Relaxed point defects in CdCa4O5 (I4/mmm)

Each is one defect in a periodic cell, named by the atoms that it adds and removes. Nearby atoms may have rearranged, and its site needn't be the most stable one. Unless it was free, the lattice is the bulk crystal's, which may come from another functional.

Na in place of one Ca atom (Ca35Cd9NaO45, charge +1), relaxed in r2SCAN:
90
Lattice="10.1426 0 0 0 10.1426 0 5.0713 5.0713 11.9048" pbc="T T T"
Cd 6.772 0.01 0.008
O 1.678 1.678 0.035
O 8.498 1.681 0.021
Cd 10.141 3.4 0.009
O 8.375 5.082 0.021
Cd 0.011 6.771 0.008
O 5.082 8.373 0.021
O 1.681 8.496 0.021
O 8.486 8.485 0.022
Cd 3.401 10.14 0.009
Cd 10.144 10.143 0.023
O 5.103 1.683 0.065
O 1.686 5.1 0.063
Cd 3.244 3.244 0.302
O 6.731 3.415 2.307
Ca 8.456 5.079 2.345
O 3.415 6.732 2.308
O 6.739 6.74 2.323
Ca 5.079 8.457 2.346
Ca 1.662 1.663 2.403
Ca 5.099 1.671 2.388
Ca 8.464 1.696 2.352
O 10.15 3.39 2.378
Ca 1.671 5.099 2.387
O 10.144 6.773 2.38
Ca 1.695 8.465 2.352
Ca 8.467 8.468 2.355
O 6.772 10.144 2.38
O 3.389 10.151 2.378
O 10.15 10.15 2.395
O 3.404 3.405 2.455
Ca 5.083 5.083 2.468
O 5.087 5.085 4.739
O 8.457 8.454 4.719
Ca 3.382 3.379 4.817
Ca 6.789 3.382 4.795
Ca 10.148 3.395 4.787
O 8.457 5.082 4.757
O 11.847 5.087 4.773
Ca 3.383 6.787 4.795
Ca 6.781 6.777 4.779
Ca 10.161 6.77 4.773
O 5.085 8.452 4.757
O 11.858 8.454 4.751
Ca 3.399 10.145 4.787
Ca 6.772 10.157 4.774
Ca 10.162 10.161 4.761
O 5.091 11.844 4.774
O 11.853 11.848 4.768
O 8.455 11.856 4.751
Ca 8.49 8.491 7.045
Ca 5.082 5.083 7.15
O 10.163 10.164 7.072
O 3.397 3.4 7.171
O 6.78 3.402 7.159
O 10.158 3.401 7.175
Ca 8.472 5.105 7.189
Ca 11.835 5.101 7.189
O 3.401 6.781 7.159
O 6.773 6.777 7.157
O 10.163 6.791 7.165
Ca 5.102 8.477 7.188
Ca 11.837 8.485 7.191
O 3.396 10.161 7.175
O 6.789 10.166 7.165
Ca 5.097 11.837 7.189
Ca 8.485 11.839 7.19
Ca 11.846 11.85 7.178
O 8.281 8.286 9.29
Na 10.336 10.337 9.358
O 5.066 5.064 9.526
O 8.471 5.098 9.58
O 11.832 5.108 9.573
Ca 6.687 6.685 9.585
Ca 13.54 6.766 9.572
Ca 10.152 6.867 9.622
O 11.921 8.444 9.583
O 5.1 8.468 9.58
Ca 6.867 10.152 9.622
Ca 13.539 10.16 9.587
O 5.11 11.83 9.573
O 8.446 11.917 9.584
O 11.913 11.91 9.592
Ca 6.768 13.539 9.572
Ca 10.162 13.537 9.587
Ca 13.552 13.55 9.574
O 9.027 9.008 10.343
Cd 11.911 8.364 11.871
Cd 8.366 11.911 11.872
Cd 11.934 11.933 11.885

Na in place of one Ca atom (Ca35Cd9NaO45, charge -1), loosely relaxed in r2SCAN:
90
Lattice="10.1426 0 0 0 10.1426 0 5.0713 5.0713 11.9048" pbc="T T T"
O 1.687 1.687 0.003
O 5.07 1.683 0.003
O 8.453 1.688 0.004
O 1.683 5.071 0.002
O 5.07 5.07 0.024
O 8.457 5.071 0.003
O 1.686 8.454 0.002
O 5.07 8.458 0.004
O 8.454 8.455 0.003
Ca 1.694 1.695 2.328
Ca 5.068 1.692 2.331
Ca 8.445 1.695 2.329
Ca 1.69 5.071 2.327
Ca 5.071 5.075 2.332
Ca 8.446 5.068 2.33
Ca 1.69 8.449 2.327
Ca 5.07 8.448 2.329
Ca 8.448 8.452 2.328
O 3.379 3.382 2.375
O 6.758 3.379 2.372
O 10.141 3.381 2.372
O 3.376 6.763 2.374
O 6.764 6.765 2.372
O 10.139 6.761 2.373
O 3.379 10.141 2.373
O 6.758 10.142 2.371
O 10.141 10.145 2.359
O 5.068 5.065 4.749
O 8.445 8.442 4.744
O 11.84 8.449 4.744
Ca 10.138 10.14 4.739
O 8.447 11.836 4.745
O 11.835 11.833 4.744
Ca 3.375 3.372 4.764
Ca 6.769 3.38 4.76
Ca 10.141 3.374 4.757
O 8.457 5.073 4.754
O 11.831 5.069 4.751
Ca 3.379 6.764 4.765
Ca 6.759 6.76 4.761
Ca 10.146 6.767 4.758
O 5.071 8.455 4.752
Ca 3.378 10.145 4.756
Ca 6.768 10.141 4.754
O 5.075 11.831 4.756
O 3.381 3.39 7.148
O 6.756 3.382 7.146
Ca 5.072 5.074 7.142
O 6.76 6.763 7.148
O 10.137 6.764 7.149
O 3.376 10.141 7.148
O 6.759 10.146 7.148
O 10.144 10.146 7.065
O 10.142 3.381 7.15
Ca 8.45 5.07 7.162
Ca 11.828 5.076 7.158
O 3.383 6.761 7.15
Ca 5.069 8.455 7.159
Ca 8.47 8.476 7.177
Ca 11.811 8.468 7.177
Ca 5.063 11.833 7.164
Ca 8.47 11.816 7.176
Ca 11.817 11.818 7.177
O 5.07 5.07 9.521
O 8.452 5.072 9.531
O 11.832 5.07 9.529
O 8.402 8.404 9.532
O 11.882 8.404 9.531
O 5.07 8.453 9.53
O 5.072 11.832 9.532
O 8.406 11.879 9.53
O 11.877 11.88 9.531
Ca 6.757 6.758 9.572
Ca 10.142 6.794 9.571
Ca 13.525 6.758 9.573
Ca 6.793 10.144 9.571
Na 10.139 10.137 9.568
Ca 13.49 10.146 9.571
Ca 6.76 13.525 9.57
Ca 10.141 13.491 9.573
Ca 13.525 13.523 9.571
Cd 5.07 5.071 11.898
Cd 8.451 5.07 11.892
Cd 11.831 5.07 11.891
Cd 5.07 8.452 11.892
Cd 8.476 8.477 11.864
Cd 11.807 8.476 11.863
Cd 5.07 11.832 11.892
Cd 8.475 11.808 11.863
Cd 11.806 11.808 11.862

Na in place of one Ca atom (Ca35Cd9NaO45, charge +3), loosely relaxed in r2SCAN:
90
Lattice="10.1426 0 0 0 10.1426 0 5.0713 5.0713 11.9048" pbc="T T T"
Cd 6.777 0.018 0.015
O 1.691 1.692 0.027
O 8.492 1.673 0.018
Cd 10.135 3.389 0.014
O 8.401 5.098 0.019
Cd 0.022 6.775 0.015
O 5.1 8.394 0.018
O 1.675 8.492 0.021
O 8.479 8.488 0.021
Cd 3.386 10.138 0.014
Cd 10.148 10.149 0.028
O 5.061 1.72 0.061
O 1.723 5.075 0.064
Cd 3.267 3.261 0.304
O 6.73 3.416 2.288
O 10.154 3.389 2.35
O 3.415 6.732 2.295
O 6.746 6.743 2.287
O 10.143 6.764 2.34
O 6.766 10.146 2.346
Ca 1.667 1.666 2.407
Ca 5.097 1.677 2.396
Ca 8.462 1.695 2.354
O 3.405 3.402 2.445
Ca 1.68 5.096 2.397
Ca 8.451 5.07 2.353
Ca 1.698 8.464 2.354
Ca 5.073 8.453 2.354
Ca 8.472 8.476 2.357
O 3.39 10.149 2.354
O 10.153 10.152 2.386
Ca 5.085 5.086 2.471
O 5.086 5.085 4.74
O 8.457 8.448 4.71
O 8.454 11.853 4.745
Ca 3.382 3.38 4.822
Ca 6.789 3.381 4.795
Ca 10.145 3.394 4.789
O 8.459 5.087 4.752
O 11.843 5.088 4.773
Ca 3.383 6.787 4.796
Ca 6.778 6.775 4.779
Ca 10.162 6.769 4.777
O 5.087 8.457 4.756
O 11.853 8.451 4.75
Ca 3.395 10.145 4.791
Ca 6.772 10.158 4.771
Ca 10.161 10.16 4.761
O 5.089 11.842 4.773
O 11.849 11.849 4.769
Ca 8.482 8.487 7.024
Ca 5.08 5.08 7.149
O 10.159 10.158 7.078
O 3.394 3.391 7.186
O 6.779 3.4 7.167
O 10.164 3.398 7.18
Ca 8.472 5.096 7.181
Ca 11.84 5.094 7.178
O 3.398 6.782 7.171
O 6.777 6.774 7.158
O 10.163 6.787 7.17
Ca 5.1 8.474 7.182
Ca 11.837 8.486 7.186
O 3.399 10.162 7.185
O 6.787 10.164 7.17
Ca 5.099 11.838 7.179
Ca 8.484 11.84 7.184
Ca 11.844 11.844 7.168
O 8.293 8.278 9.282
Na 10.335 10.338 9.363
O 5.067 5.063 9.538
O 8.472 5.103 9.604
O 11.826 5.115 9.604
Ca 6.679 6.678 9.575
Ca 10.164 6.847 9.611
Ca 13.543 6.768 9.572
O 11.904 8.449 9.613
O 5.103 8.472 9.608
Ca 6.857 10.161 9.606
Ca 13.534 10.158 9.583
O 5.115 11.824 9.613
O 8.45 11.907 9.601
O 11.911 11.91 9.629
Ca 6.772 13.54 9.572
Ca 10.157 13.532 9.58
Ca 13.557 13.554 9.575
O 8.978 9.009 10.317
Cd 11.923 8.371 11.884
Cd 8.373 11.925 11.88
Cd 11.924 11.925 11.895

Na in place of one Ca atom (Ca35Cd9NaO45, atomic moments summing to 0.5 μB), loosely relaxed in r2SCAN:
90
Lattice="10.1426 0 0 0 10.1426 0 5.0713 5.0713 11.9048" pbc="T T T"
Cd 6.77 0.013 0.007
O 1.693 1.692 0.036
O 8.468 1.704 0.023
Cd 10.139 3.401 0.01
O 8.449 5.082 0.025
Cd 0.014 6.77 0.007
O 5.082 8.448 0.025
O 1.705 8.466 0.022
O 8.452 8.452 0.019
Cd 3.402 10.139 0.01
Cd 10.133 10.132 0.028
O 5.102 1.678 0.061
O 1.68 5.1 0.061
Cd 3.293 3.293 0.295
Ca 8.457 1.708 2.346
Ca 8.456 5.082 2.349
Ca 1.708 8.457 2.347
Ca 5.082 8.457 2.349
Ca 8.458 8.458 2.342
Ca 1.672 1.672 2.395
Ca 5.104 1.68 2.386
O 6.75 3.408 2.373
O 10.156 3.391 2.398
Ca 1.68 5.105 2.386
Ca 5.094 5.094 2.437
O 3.408 6.75 2.373
O 6.756 6.757 2.384
O 10.149 6.775 2.397
O 3.39 10.156 2.398
O 6.775 10.15 2.398
O 10.15 10.151 2.383
O 3.399 3.4 2.472
O 8.461 8.458 4.711
Ca 3.388 3.385 4.816
Ca 6.789 3.386 4.795
Ca 10.149 3.396 4.791
O 5.086 5.083 4.755
O 8.464 5.085 4.768
O 11.847 5.086 4.779
Ca 3.387 6.786 4.795
Ca 6.778 6.774 4.778
Ca 10.164 6.77 4.772
O 5.087 8.459 4.768
O 11.855 8.46 4.755
Ca 3.401 10.146 4.791
Ca 6.772 10.16 4.773
Ca 10.164 10.162 4.755
O 5.09 11.844 4.779
O 11.852 11.849 4.768
O 8.461 11.853 4.755
Ca 8.491 8.492 7.023
O 10.162 10.164 7.069
O 3.398 3.4 7.169
O 6.777 3.403 7.163
O 10.161 3.405 7.174
Ca 5.077 5.079 7.154
Ca 8.47 5.104 7.188
Ca 11.837 5.103 7.187
O 3.403 6.778 7.163
O 6.765 6.768 7.152
O 10.164 6.793 7.158
Ca 5.103 8.474 7.188
Ca 11.84 8.489 7.188
O 3.401 10.163 7.174
O 6.791 10.167 7.158
Ca 5.1 11.838 7.187
Ca 8.488 11.842 7.187
Ca 11.847 11.849 7.176
O 8.233 8.236 9.231
Na 10.344 10.345 9.389
O 5.055 5.053 9.545
O 8.463 5.094 9.565
O 11.831 5.112 9.555
Ca 6.671 6.669 9.594
Ca 13.525 6.775 9.584
Ca 10.143 6.873 9.617
O 11.923 8.442 9.551
O 5.095 8.46 9.565
Ca 6.874 10.142 9.618
Ca 13.541 10.16 9.591
O 5.114 11.829 9.555
O 8.444 11.92 9.55
O 11.922 11.92 9.55
Ca 6.776 13.525 9.584
Ca 10.162 13.539 9.591
Ca 13.543 13.541 9.584
O 8.994 8.982 10.269
Cd 11.833 8.467 11.872
Cd 8.468 11.832 11.873
Cd 11.838 11.838 11.885

Na in place of one Ca atom (Ca35Cd9NaO45, charge +2, atomic moments summing to 0.9 μB), loosely relaxed in r2SCAN:
90
Lattice="10.1426 0 0 0 10.1426 0 5.0713 5.0713 11.9048" pbc="T T T"
Cd 6.771 0.011 0.013
O 1.692 1.692 0.029
O 8.482 1.668 0.022
Cd 10.133 3.385 0.009
O 8.409 5.092 0.024
Cd 0.012 6.771 0.014
O 5.095 8.404 0.023
O 1.67 8.482 0.023
O 8.486 8.487 0.019
Cd 3.387 10.135 0.01
Cd 10.152 10.151 0.026
O 5.067 1.728 0.062
O 1.737 5.068 0.061
Cd 3.261 3.257 0.298
O 6.729 3.417 2.297
Ca 8.454 5.073 2.35
O 3.414 6.73 2.297
O 6.744 6.744 2.315
O 10.151 6.769 2.343
Ca 1.661 1.662 2.406
Ca 5.096 1.675 2.4
Ca 8.469 1.7 2.358
O 3.407 3.405 2.443
O 10.155 3.393 2.368
Ca 1.677 5.094 2.402
Ca 1.702 8.473 2.358
Ca 5.076 8.455 2.35
Ca 8.467 8.47 2.354
O 10.149 10.149 2.387
O 3.392 10.154 2.37
O 6.768 10.15 2.351
Ca 5.09 5.092 2.478
O 5.086 5.081 4.741
O 11.854 8.447 4.748
O 8.458 8.451 4.707
O 8.453 11.851 4.748
Ca 3.382 3.38 4.823
Ca 6.792 3.381 4.803
Ca 10.145 3.393 4.791
O 8.458 5.086 4.752
O 11.846 5.089 4.772
Ca 3.388 6.79 4.803
Ca 6.777 6.775 4.783
Ca 10.161 6.766 4.779
O 5.089 8.458 4.753
Ca 3.393 10.143 4.792
Ca 6.771 10.16 4.774
Ca 10.167 10.163 4.76
O 5.089 11.844 4.774
O 11.854 11.852 4.767
Ca 8.485 8.489 7.019
Ca 5.08 5.084 7.146
O 10.155 10.16 7.074
O 3.397 3.396 7.179
O 6.775 3.399 7.169
O 10.162 3.4 7.182
Ca 8.471 5.099 7.182
Ca 11.838 5.095 7.179
O 3.393 6.778 7.17
O 6.775 6.778 7.164
O 10.163 6.79 7.168
Ca 5.095 8.47 7.182
Ca 11.836 8.492 7.186
O 3.4 10.165 7.184
O 6.786 10.165 7.17
Ca 5.096 11.839 7.179
Ca 8.486 11.841 7.184
Ca 11.843 11.845 7.174
O 8.28 8.277 9.284
Na 10.339 10.349 9.357
O 5.063 5.061 9.534
O 8.47 5.099 9.586
O 11.826 5.114 9.6
Ca 6.674 6.672 9.58
Ca 10.161 6.835 9.604
Ca 13.542 6.774 9.572
O 11.897 8.446 9.606
O 5.103 8.469 9.586
Ca 6.841 10.161 9.599
Ca 13.53 10.155 9.589
O 5.115 11.825 9.608
O 8.447 11.898 9.602
O 11.915 11.911 9.606
Ca 6.777 13.542 9.572
Ca 10.157 13.53 9.587
Ca 13.551 13.55 9.571
O 9 8.992 10.308
Cd 11.929 8.382 11.881
Cd 8.386 11.933 11.88
Cd 11.928 11.927 11.891
